Relaxed structures: Fm-3m Cu(100) on P2/c ScTaO4(110)

6 cells of Cu(100) on 1 of ScTaO4(110), with [011] along [001]; the film is strained by +1.4% and −2.0% in the plane and +0.5% along its normal. The learned potential PET-MAD placed the film on the substrate, for up to three pairs of terminations. DFT then relaxed up to 6 Å on each side of the interface, with the rest of the substrate held and the rest of the film rigid, and the same atoms of each slab alone.

The interface (42 Cu, 40 O, 10 Sc and 10 Ta atoms), relaxed in r2SCAN+rVV10:
102
Lattice="5.1084 0 0 -0.1221 7.4342 0 0 0 44.8" pbc="T T F"
O 1.364 0.898 7.113
O 1.822 4.347 7.177
Sc 1.596 6.354 7.747
Ta 1.345 2.64 7.857
O 4.725 3.022 8.27
O 3.352 6.916 8.368
O 2.232 2.359 9.491
O 0.611 6.033 9.504
Sc 4.025 3.192 10.141
Ta 4.027 6.923 10.093
O 4.88 1.213 10.341
O 3.115 5.03 10.375
O 2.382 7.325 11.146
O 0.668 3.717 11.192
Sc 1.496 1.682 11.406
Ta 1.472 5.409 11.407
O 4.951 6.382 11.937
O 3.219 2.675 12.061
O 2.223 5.328 13.135
O 0.537 1.627 13.235
Ta 4.014 2.616 13.771
Sc 3.953 6.332 13.771
O 3.092 0.713 14.008
O 4.777 4.335 13.975
O 2.383 2.98 14.834
O 0.575 6.793 14.867
Ta 1.46 1.078 15.072
Sc 1.399 4.796 15.071
O 4.937 2.066 15.607
O 3.13 5.8 15.707
O 2.223 0.995 16.801
O 0.415 4.729 16.901
Sc 3.953 1.999 17.437
Ta 3.892 5.717 17.436
O 4.777 0.002 17.641
O 2.97 3.815 17.674
O 0.575 2.46 18.533
O 2.261 6.082 18.5
Sc 1.399 0.463 18.737
Ta 1.338 4.179 18.737
O 4.815 5.168 19.273
O 3.129 1.467 19.373
O 2.118 4.107 20.456
O 0.404 0.404 20.56
Ta 3.885 1.375 21.099
Sc 3.848 5.111 21.095
O 4.665 3.083 21.32
O 2.846 6.901 21.339
O 2.248 1.749 22.147
O 0.449 5.559 22.19
Sc 1.312 3.572 22.369
Ta 1.21 7.281 22.41
O 4.774 0.782 22.982
O 3.053 4.518 23.034
O 1.922 7.221 24.112
O 0.51 3.633 24.23
Sc 3.745 0.531 24.74
Ta 3.949 4.192 24.651
O 3.197 2.502 25.114
O 4.155 6.005 25.337
Cu 2.899 5.738 27.03
Cu 0.372 5.761 27.013
Cu 0.423 3.247 27.145
Cu 2.96 3.197 27.058
Cu 0.436 0.8 27.257
Cu 2.975 0.762 27.351
Cu 1.683 4.507 28.802
Cu 4.212 4.492 28.834
Cu 4.267 2.046 28.933
Cu 1.697 2.054 28.943
Cu 1.588 6.91 28.893
Cu 4.172 6.928 28.92
Cu 0.444 0.77 30.684
Cu 2.99 0.768 30.675
Cu 0.412 3.271 30.687
Cu 2.961 3.267 30.682
Cu 0.358 5.712 30.675
Cu 2.911 5.72 30.684
Cu 1.7 2.013 32.472
Cu 4.254 2.013 32.472
Cu 1.659 4.491 32.472
Cu 4.213 4.491 32.472
Cu 1.618 6.969 32.472
Cu 4.173 6.969 32.472
Cu 0.443 0.774 34.234
Cu 2.998 0.774 34.234
Cu 0.403 3.252 34.234
Cu 2.957 3.252 34.234
Cu 0.362 5.73 34.234
Cu 2.916 5.73 34.234
Cu 1.7 2.011 36.019
Cu 4.254 2.011 36.019
Cu 1.659 4.489 36.019
Cu 4.213 4.489 36.019
Cu 1.618 6.968 36.019
Cu 4.173 6.968 36.019
Cu 0.444 0.772 37.745
Cu 2.998 0.772 37.745
Cu 0.403 3.25 37.745
Cu 2.957 3.25 37.745
Cu 0.362 5.729 37.745
Cu 2.916 5.729 37.745

The slab of P2/c ScTaO4(110) alone (40 O, 10 Sc and 10 Ta atoms), relaxed in r2SCAN+rVV10:
60
Lattice="5.1084 0 0 -0.1221 7.4342 0 0 0 32" pbc="T T F"
O 1.364 0.898 6.86
O 1.822 4.347 6.923
Sc 1.596 6.354 7.493
Ta 1.345 2.64 7.603
O 4.725 3.022 8.016
O 3.352 6.916 8.114
O 2.232 2.359 9.238
O 0.611 6.033 9.251
Ta 4.027 6.923 9.839
Sc 4.025 3.192 9.887
O 4.88 1.213 10.087
O 3.115 5.03 10.122
O 0.668 3.717 10.939
O 2.382 7.325 10.892
Sc 1.496 1.682 11.153
Ta 1.472 5.409 11.154
O 4.951 6.382 11.684
O 3.219 2.675 11.807
O 2.223 5.328 12.881
O 0.537 1.627 12.981
Ta 4.014 2.616 13.517
Sc 3.953 6.332 13.518
O 4.777 4.335 13.722
O 3.092 0.713 13.755
O 2.383 2.98 14.58
O 0.575 6.793 14.613
Ta 1.46 1.078 14.818
Sc 1.399 4.796 14.817
O 4.937 2.066 15.354
O 3.13 5.8 15.454
O 2.223 0.995 16.547
O 0.415 4.729 16.647
Sc 3.953 1.999 17.183
Ta 3.892 5.717 17.183
O 4.777 0.002 17.387
O 2.97 3.815 17.42
O 2.261 6.082 18.246
O 0.575 2.46 18.279
Sc 1.399 0.463 18.483
Ta 1.338 4.179 18.484
O 4.815 5.168 19.019
O 3.129 1.467 19.119
O 2.132 4.117 20.195
O 0.4 0.412 20.316
Sc 3.857 5.11 20.846
Ta 3.877 1.382 20.85
O 4.685 3.072 21.056
O 2.845 6.896 21.104
O 2.23 1.761 21.873
O 0.472 5.578 21.909
Sc 1.323 3.603 22.111
Ta 1.203 7.307 22.152
O 4.73 0.751 22.747
O 3.12 4.428 22.767
O 1.879 7.317 23.88
O 0.608 3.767 23.974
Ta 3.991 4.148 24.404
Sc 3.753 0.434 24.515
O 3.518 2.438 25.077
O 3.975 5.888 25.146

The strained slab of Fm-3m Cu(100) alone (42 Cu atoms), relaxed in r2SCAN+rVV10:
42
Lattice="5.1084 0 0 -0.1221 7.4342 0 0 0 24" pbc="T T F"
Cu 0.448 0.789 6.706
Cu 3.002 0.784 6.706
Cu 0.414 3.267 6.706
Cu 2.967 3.262 6.706
Cu 0.372 5.745 6.705
Cu 2.926 5.74 6.706
Cu 1.708 2.025 8.431
Cu 4.262 2.025 8.43
Cu 1.67 4.503 8.431
Cu 4.224 4.503 8.43
Cu 1.625 6.981 8.431
Cu 4.18 6.981 8.43
Cu 0.451 0.786 10.217
Cu 3.005 0.787 10.217
Cu 0.412 3.264 10.217
Cu 2.966 3.265 10.217
Cu 0.37 5.742 10.217
Cu 2.924 5.743 10.217
Cu 1.708 2.026 12.001
Cu 4.263 2.026 12.001
Cu 1.668 4.503 12.001
Cu 4.222 4.503 12.001
Cu 1.627 6.982 12.001
Cu 4.181 6.982 12.001
Cu 0.452 0.787 13.764
Cu 3.006 0.787 13.764
Cu 0.411 3.265 13.764
Cu 2.965 3.265 13.764
Cu 0.37 5.743 13.764
Cu 2.925 5.743 13.764
Cu 1.708 2.024 15.548
Cu 4.262 2.024 15.548
Cu 1.667 4.502 15.548
Cu 4.222 4.502 15.548
Cu 1.627 6.98 15.548
Cu 4.181 6.98 15.548
Cu 0.452 0.785 17.274
Cu 3.006 0.785 17.274
Cu 0.411 3.263 17.274
Cu 2.966 3.263 17.274
Cu 0.371 5.741 17.274
Cu 2.925 5.741 17.274
